Relaxed structures from a DFT study of (2,4-dimethylpentadienyl)(ethylcyclopentadienyl)ruthenium adsorbed on W(110), with half a layer of O in threefold hollows (2×1)

They can include metastable forms and reference structures, such as a clean host or a free molecule. Learned potentials proposed many of the starting structures, and made any amorphous part.

A slab (C14H20O8RuW64), relaxed in r2SCAN+rVV10 with the first 32 atoms held:
107
Lattice="10.9511 0 0 -3.6504 10.3248 0 0 0 32" pbc="T T F"
W 0.913 1.291 5
W 3.65 1.291 5
W 6.388 1.291 5
W 9.126 1.291 5
W 0 3.872 5
W 2.738 3.872 5
W 5.476 3.872 5
W 8.213 3.872 5
W -0.913 6.453 5
W 1.825 6.453 5
W 4.563 6.453 5
W 7.301 6.453 5
W -1.825 9.034 5
W 0.913 9.034 5
W 3.65 9.034 5
W 6.388 9.034 5
W 0 0 7.235
W 2.738 0 7.235
W 5.476 0 7.235
W 8.213 0 7.235
W -0.913 2.581 7.235
W 1.825 2.581 7.235
W 4.563 2.581 7.235
W 7.301 2.581 7.235
W -1.825 5.162 7.235
W 0.913 5.162 7.235
W 3.65 5.162 7.235
W 6.388 5.162 7.235
W -2.738 7.744 7.235
W 0 7.744 7.235
W 2.738 7.744 7.235
W 5.476 7.744 7.235
W 0.903 1.3 9.499
W 3.632 1.3 9.46
W 6.378 1.302 9.502
W 9.108 1.308 9.458
W -0.009 3.881 9.498
W 2.72 3.881 9.459
W 5.462 3.884 9.502
W 8.194 3.883 9.462
W -0.921 6.462 9.498
W 1.809 6.466 9.465
W 4.553 6.465 9.498
W 7.283 6.463 9.459
W -1.833 9.043 9.5
W 0.897 9.045 9.463
W 3.642 9.046 9.499
W 6.372 9.05 9.457
W 5.377 0.084 11.666
W 10.855 0.087 11.661
W 1.837 2.552 11.712
W 7.311 2.557 11.722
W 4.463 2.659 11.666
W 9.934 2.663 11.665
W 0.911 5.134 11.705
W 6.402 5.134 11.714
W 3.543 5.23 11.667
W 9.017 5.245 11.666
W 0.004 7.719 11.716
W 5.494 7.72 11.702
W 2.626 7.823 11.679
W 8.112 7.828 11.662
W -0.896 10.3 11.72
W 4.579 10.305 11.709
O 5.007 6.081 12.849
O 1.336 0.905 12.866
O 6.81 0.902 12.867
O 0.425 3.482 12.859
O 5.889 3.485 12.873
O -0.488 6.066 12.861
O -1.404 8.645 12.87
O 4.119 8.674 12.853
H 2.887 5.338 13.891
H 2.494 7.023 13.886
C 2.183 7.52 14.813
H 2.379 8.587 14.814
H 3.699 4.037 14.871
C 2.954 4.83 14.865
H 6.004 7.225 15.056
H 6.096 5.501 15.315
H -0.666 8.315 15.443
H 0.982 2.638 15.567
C 1.764 4.615 15.621
C 1.058 7.068 15.564
H 8.316 6.55 15.685
C 6.157 6.465 15.828
C 0.86 5.689 15.867
C 0.118 8.073 16.169
C 1.505 3.289 16.276
Ru 2.925 6.291 16.398
H 0.646 9.001 16.397
H 2.444 2.798 16.535
H 0.034 5.469 16.538
C 7.543 6.634 16.453
C 5.05 6.565 16.828
H 4.497 8.725 16.76
H 7.645 7.612 16.929
H -0.357 7.702 17.078
H 0.895 3.384 17.176
H 7.73 5.869 17.21
C 4.357 7.755 17.217
H 4.842 4.476 17.612
C 4.526 5.509 17.654
C 3.438 7.447 18.259
C 3.537 6.052 18.528
H 2.769 8.143 18.743
H 2.974 5.507 19.27

A slab (C14H20O8RuW64), relaxed in r2SCAN+rVV10 with the first 32 atoms held:
107
Lattice="10.9511 0 0 -3.6504 10.3248 0 0 0 32" pbc="T T F"
W 0.913 1.291 5
W 3.65 1.291 5
W 6.388 1.291 5
W 9.126 1.291 5
W 0 3.872 5
W 2.738 3.872 5
W 5.476 3.872 5
W 8.213 3.872 5
W -0.913 6.453 5
W 1.825 6.453 5
W 4.563 6.453 5
W 7.301 6.453 5
W -1.825 9.034 5
W 0.913 9.034 5
W 3.65 9.034 5
W 6.388 9.034 5
W 0 0 7.235
W 2.738 0 7.235
W 5.476 0 7.235
W 8.213 0 7.235
W -0.913 2.581 7.235
W 1.825 2.581 7.235
W 4.563 2.581 7.235
W 7.301 2.581 7.235
W -1.825 5.162 7.235
W 0.913 5.162 7.235
W 3.65 5.162 7.235
W 6.388 5.162 7.235
W -2.738 7.744 7.235
W 0 7.744 7.235
W 2.738 7.744 7.235
W 5.476 7.744 7.235
W 0.904 1.301 9.498
W 3.634 1.305 9.458
W 6.379 1.3 9.499
W 9.107 1.302 9.458
W -0.011 3.882 9.501
W 2.719 3.883 9.46
W 5.467 3.882 9.498
W 8.195 3.883 9.46
W -0.926 6.466 9.502
W 1.808 6.462 9.458
W 4.556 6.462 9.5
W 7.283 6.467 9.466
W -1.834 9.043 9.503
W 0.896 9.046 9.459
W 3.643 9.043 9.497
W 6.373 9.044 9.464
W 10.852 0.093 11.649
W 5.381 0.085 11.661
W 1.839 2.555 11.719
W 7.316 2.556 11.714
W 4.462 2.663 11.662
W 9.941 2.664 11.667
W 0.928 5.134 11.716
W 6.401 5.137 11.714
W 3.546 5.239 11.663
W 9.027 5.24 11.656
W 0.021 7.718 11.708
W 5.483 7.717 11.722
W 2.634 7.828 11.66
W 8.106 7.814 11.693
W -0.895 10.302 11.71
W 4.58 10.301 11.714
O 1.339 0.898 12.864
O 6.814 0.907 12.861
O 0.42 3.484 12.866
O 5.898 3.486 12.859
O -0.477 6.066 12.862
O 4.981 6.063 12.854
O -1.358 8.667 12.86
O 4.067 8.652 12.857
H 7.626 9.105 14.292
H -1.983 6.751 14.468
H 9.21 4.296 14.569
C 7.222 8.168 14.646
C 7.95 6.927 14.781
H 6.801 3.932 15.067
C 5.94 7.995 15.277
H 5.15 8.727 15.326
C 7.105 5.988 15.457
H 2.262 0.002 15.579
C 8.87 4.178 15.602
C 7.402 4.549 15.746
C 5.888 6.664 15.765
H 9.038 3.136 15.88
H -0.265 9.017 15.971
H -1.446 4.81 16.226
H 5.053 6.225 16.291
C -0.9 9.795 16.398
H 0.23 0.305 16.762
H 7.046 4.311 16.754
Ru 7.535 7.803 16.761
H 3.391 0.19 16.918
C -1.924 9.234 17.351
C -3.215 9.83 17.47
H -0.657 7.563 17.785
C -1.63 7.997 18.002
H -1.228 5.441 18.442
H 7.269 9.976 18.433
C 8.381 7.133 18.641
H 8.036 5.016 18.777
C 7.016 7.518 18.833
C 8.827 5.739 18.986
H 6.349 6.699 19.09
H 6.749 8.447 19.316
H -1.908 5.677 20.057

A slab (C14H20O8RuW64), relaxed in r2SCAN+rVV10 with the first 32 atoms held:
107
Lattice="10.9511 0 0 -3.6504 10.3248 0 0 0 32" pbc="T T F"
W 0.913 1.291 5
W 3.65 1.291 5
W 6.388 1.291 5
W 9.126 1.291 5
W 0 3.872 5
W 2.738 3.872 5
W 5.476 3.872 5
W 8.213 3.872 5
W -0.913 6.453 5
W 1.825 6.453 5
W 4.563 6.453 5
W 7.301 6.453 5
W -1.825 9.034 5
W 0.913 9.034 5
W 3.65 9.034 5
W 6.388 9.034 5
W 0 0 7.235
W 2.738 0 7.235
W 5.476 0 7.235
W 8.213 0 7.235
W -0.913 2.581 7.235
W 1.825 2.581 7.235
W 4.563 2.581 7.235
W 7.301 2.581 7.235
W -1.825 5.162 7.235
W 0.913 5.162 7.235
W 3.65 5.162 7.235
W 6.388 5.162 7.235
W -2.738 7.744 7.235
W 0 7.744 7.235
W 2.738 7.744 7.235
W 5.476 7.744 7.235
W 0.903 1.3 9.499
W 3.633 1.301 9.46
W 6.379 1.3 9.501
W 9.108 1.302 9.462
W -0.009 3.881 9.5
W 2.719 3.883 9.458
W 5.466 3.882 9.498
W 8.196 3.883 9.461
W -0.922 6.462 9.5
W 1.807 6.465 9.46
W 4.554 6.463 9.497
W 7.284 6.465 9.461
W -1.834 9.043 9.5
W 0.895 9.046 9.462
W 3.64 9.044 9.502
W 6.37 9.046 9.461
W 5.377 0.084 11.668
W 10.851 0.082 11.665
W 1.839 2.556 11.714
W 7.318 2.558 11.716
W 4.465 2.664 11.655
W 9.939 2.665 11.665
W 0.928 5.137 11.714
W 6.404 5.138 11.713
W 3.551 5.248 11.655
W 9.027 5.246 11.666
W 0.014 7.719 11.716
W 5.49 7.721 11.715
W 2.638 7.828 11.665
W 8.114 7.827 11.666
W -0.898 10.299 11.716
W 4.578 10.3 11.719
O 1.334 0.905 12.855
O 6.816 0.912 12.861
O 0.425 3.489 12.861
O 5.899 3.487 12.859
O -0.486 6.069 12.861
O 4.988 6.067 12.857
O 4.073 8.648 12.864
O -1.399 8.651 12.86
H 3.248 2.919 14.222
H 2.064 6.33 14.433
H 0.982 10.271 14.771
H 6.185 4.986 15.023
H 5.739 2.194 15.088
H 4.299 6.351 15.073
C 3.022 2.724 15.267
H 0.878 3.347 15.438
C 1.719 6.643 15.425
H 1.592 7.731 15.404
H 2.629 10.104 15.394
C 5.281 0.152 15.63
H 0.738 6.2 15.599
C 5.309 1.653 15.934
C 1.768 2.955 15.908
C 6.365 5.118 16.091
C 4.07 6.12 16.109
C 3.939 2.174 16.219
H 7.089 5.93 16.219
H 6.821 4.209 16.484
C 2.7 6.245 16.494
H 1.237 9.914 16.48
H 5.959 1.836 16.796
C 5.097 5.443 16.836
Ru 3.317 4.208 16.852
C 1.907 2.555 17.273
C 3.232 2.081 17.463
C 2.248 5.848 17.787
H 1.17 5.761 17.893
H 1.145 2.619 18.034
C 4.88 4.95 18.157
H 3.645 1.72 18.393
H 5.631 4.25 18.515
H 2.744 6.18 18.688
H 4.469 5.572 18.939

A slab (C14H20O8RuW64), relaxed in rev-vdW-DF2 with the first 32 atoms held:
107
Lattice="10.9873 0 0 -3.6624 10.3589 0 0 0 32.1056" pbc="T T F"
W 0.916 1.295 5.017
W 3.662 1.295 5.017
W 6.409 1.295 5.017
W 9.156 1.295 5.017
W 0 3.885 5.017
W 2.747 3.885 5.017
W 5.494 3.885 5.017
W 8.24 3.885 5.017
W -0.916 6.474 5.017
W 1.831 6.474 5.017
W 4.578 6.474 5.017
W 7.325 6.474 5.017
W -1.831 9.064 5.017
W 0.916 9.064 5.017
W 3.662 9.064 5.017
W 6.409 9.064 5.017
W 0 0 7.259
W 2.747 0 7.259
W 5.494 0 7.259
W 8.24 0 7.259
W -0.916 2.59 7.259
W 1.831 2.59 7.259
W 4.578 2.59 7.259
W 7.325 2.59 7.259
W -1.831 5.179 7.259
W 0.916 5.179 7.259
W 3.662 5.179 7.259
W 6.409 5.179 7.259
W -2.747 7.77 7.259
W 0 7.77 7.259
W 2.747 7.77 7.259
W 5.494 7.77 7.259
W 0.906 1.304 9.528
W 3.644 1.306 9.489
W 6.398 1.306 9.531
W 9.137 1.313 9.487
W -0.01 3.894 9.527
W 2.728 3.896 9.487
W 5.479 3.896 9.531
W 8.22 3.897 9.49
W -0.926 6.484 9.527
W 1.814 6.489 9.492
W 4.567 6.485 9.526
W 7.307 6.486 9.488
W -1.84 9.073 9.53
W 0.899 9.076 9.492
W 3.653 9.075 9.528
W 6.392 9.081 9.486
W 5.39 0.091 11.704
W 10.885 0.094 11.699
W 1.838 2.566 11.743
W 4.473 2.674 11.702
W 9.961 2.678 11.701
W 0.909 5.156 11.737
W 6.417 5.157 11.746
W 3.55 5.256 11.703
W 9.043 5.269 11.704
W 0.001 7.748 11.748
W 5.505 7.751 11.735
W 2.633 7.855 11.713
W 8.135 7.861 11.701
W 4.588 10.344 11.743
W 7.329 2.571 11.753
W -0.906 10.338 11.752
O 1.343 0.913 12.911
O 6.835 0.91 12.912
O 0.426 3.498 12.902
O 5.912 3.502 12.917
O -0.488 6.09 12.906
O 5.025 6.107 12.895
O -1.405 8.679 12.915
O 4.123 8.704 12.898
H 2.903 5.317 13.975
H 2.492 7.02 14.007
H 3.674 3.964 14.936
C 2.937 4.774 14.941
C 2.201 7.48 14.967
H 2.417 8.552 15.002
H 6.047 7.019 15.212
H 0.905 2.584 15.542
H 6.089 5.278 15.463
H -0.665 8.29 15.607
C 1.729 4.553 15.677
C 1.06 7.025 15.701
H 8.343 6.274 15.87
C 0.837 5.635 15.954
C 6.169 6.245 15.987
C 1.44 3.204 16.282
C 0.126 8.027 16.331
H 2.374 2.679 16.53
Ru 2.914 6.186 16.526
H -0.005 5.401 16.614
C 7.555 6.372 16.633
H 0.662 8.955 16.579
H 4.584 8.562 16.948
C 5.051 6.37 16.978
H 7.676 7.35 17.124
H 0.822 3.277 17.189
H -0.353 7.639 17.241
H 7.714 5.591 17.392
C 4.397 7.582 17.384
H 4.757 4.264 17.723
C 4.476 5.315 17.78
C 3.453 7.288 18.416
C 3.497 5.88 18.661
H 2.806 8.006 18.914
H 2.906 5.34 19.397

A slab (C14H20O8RuW64), relaxed in vdW-DF2 with the first 32 atoms held:
107
Lattice="11.2424 0 0 -3.7475 10.5994 0 0 0 32.8512" pbc="T T F"
W 0.937 1.325 5.133
W 3.747 1.325 5.133
W 6.558 1.325 5.133
W 9.369 1.325 5.133
W 0 3.975 5.133
W 2.811 3.975 5.133
W 5.622 3.975 5.133
W 8.431 3.975 5.133
W -0.937 6.625 5.133
W 1.873 6.625 5.133
W 4.684 6.625 5.133
W 7.495 6.625 5.133
W -1.874 9.274 5.133
W 0.937 9.274 5.133
W 3.747 9.274 5.133
W 6.558 9.274 5.133
W 0 0 7.427
W 2.811 0 7.427
W 5.622 0 7.427
W 8.431 0 7.427
W -0.937 2.65 7.427
W 1.873 2.65 7.427
W 4.684 2.65 7.427
W 7.495 2.65 7.427
W -1.874 5.299 7.427
W 0.937 5.299 7.427
W 3.747 5.299 7.427
W 6.558 5.299 7.427
W -2.811 7.95 7.427
W 0 7.95 7.427
W 2.811 7.95 7.427
W 5.622 7.95 7.427
W 3.727 1.337 9.711
W 9.349 1.342 9.711
W 2.792 3.987 9.71
W 8.412 3.988 9.713
W 1.855 6.639 9.709
W 7.476 6.637 9.712
W 0.917 9.289 9.71
W 6.54 9.29 9.71
W 0.929 1.334 9.755
W 6.549 1.337 9.755
W -0.008 3.984 9.752
W 5.61 3.986 9.756
W -0.945 6.634 9.752
W 4.676 6.636 9.752
W -1.881 9.284 9.755
W 3.74 9.287 9.75
W 5.504 0.095 11.975
W 11.127 0.093 11.976
W 1.9 2.616 12.025
W 7.519 2.619 12.031
W 4.567 2.739 11.979
W 10.185 2.739 11.977
W 0.954 5.266 12.014
W 6.585 5.268 12.027
W 3.626 5.386 11.971
W 9.246 5.389 11.978
W 0.02 7.92 12.021
W 5.651 7.919 12.02
W 2.688 8.042 11.967
W 8.314 8.041 11.977
W -0.909 10.569 12.031
W 4.712 10.571 12.024
O 1.378 0.921 13.193
O 6.996 0.917 13.191
O 0.44 3.57 13.185
O 6.054 3.57 13.194
O -0.494 6.22 13.182
O 5.14 6.227 13.183
O -1.433 8.868 13.195
O 4.207 8.881 13.179
H 2.882 5.739 14.519
H 2.303 7.475 14.492
C 1.955 7.926 15.417
H 2.094 9.003 15.436
H 3.612 4.414 15.506
C 2.863 5.2 15.46
H 5.923 7.133 15.67
H 5.281 8.758 15.768
H 0.897 2.955 16.028
H -0.951 8.584 15.951
C 0.83 7.403 16.136
H 7.76 8.789 16.066
C 1.639 4.963 16.167
C 0.684 6.004 16.404
C 5.758 7.968 16.358
C -0.198 8.361 16.716
C 1.378 3.594 16.778
C 7.12 8.473 16.894
H -0.166 5.731 17.023
H 0.269 9.307 16.998
H 2.315 3.112 17.064
Ru 2.771 6.708 17.058
H 7.641 7.685 17.445
C 4.813 7.526 17.452
H -0.705 7.946 17.59
H 6.989 9.325 17.566
H 0.729 3.647 17.654
H 5.327 5.362 17.751
H 3.666 9.389 17.964
C 4.743 6.217 18.058
C 3.86 8.346 18.167
C 3.784 6.241 19.121
C 3.237 7.559 19.19
H 3.517 5.408 19.753
H 2.487 7.899 19.886
